Relaxed structures: Ag9In4 with Au on 7 of 36 Ag sites and Sb on 3 of 16 In sites

The cell and atoms relaxed within their starting symmetry. The learned potential PET-MAD chose the sites of any additives.

The crystal (Ag29Au7In13Sb3), relaxed in r2SCAN:
52
Lattice="10.0493 -0.0033 0.0107 -0.0031 9.9627 -0.0089 0.0108 -0.0089 9.9736" pbc="T T T"
Ag 3.553 0.074 0.062
In 6.964 6.846 0.346
In 3.066 3.199 0.371
Ag 1.027 1.061 1.003
Ag 9.037 8.945 1.014
Au 5.174 4.898 1.363
Ag 8.309 1.773 1.701
Ag 1.766 8.251 1.737
Ag 5.268 1.8 1.765
Ag 4.748 8.189 1.767
Ag 8.247 4.705 1.874
Au 1.668 5.239 1.932
In 9.682 6.904 3.044
In 3.012 0.389 3.126
In 0.323 3.074 3.075
Sb 7.01 9.635 3.104
Ag 3.362 3.281 3.301
Ag 6.673 6.641 3.377
Ag 0.041 0.019 3.538
In 3.756 6.15 3.612
In 6.249 3.742 3.743
Ag 1.751 8.053 4.715
Ag 8.292 1.883 4.757
Ag 4.801 8.499 4.756
Ag 5.096 1.387 4.891
Ag 8.601 4.931 4.931
Ag 1.448 5.013 4.974
Au 1.693 1.934 5.243
Au 8.456 8.002 5.297
In 3.753 3.65 6.192
In 6.353 6.44 6.333
Ag 0.06 0.003 6.43
Ag 6.644 3.34 6.606
Ag 3.432 6.615 6.576
Sb 6.955 0.18 6.875
In 9.74 3.2 6.938
Sb 3.159 9.671 6.877
In 0.365 6.743 6.969
Au 1.949 4.691 8.143
Au 8.139 5.226 8.178
Ag 1.75 1.764 8.256
Ag 4.781 1.864 8.261
Ag 8.397 8.196 8.289
Au 5.183 8.017 8.433
Ag 4.998 4.922 8.479
Ag 9.016 1.047 8.892
Ag 1.11 8.897 8.927
In 6.958 3.119 9.645
In 3.089 6.703 9.779
Ag 10.038 3.55 9.942
Ag 6.511 0.022 9.953
Ag 10.045 6.404 9.963
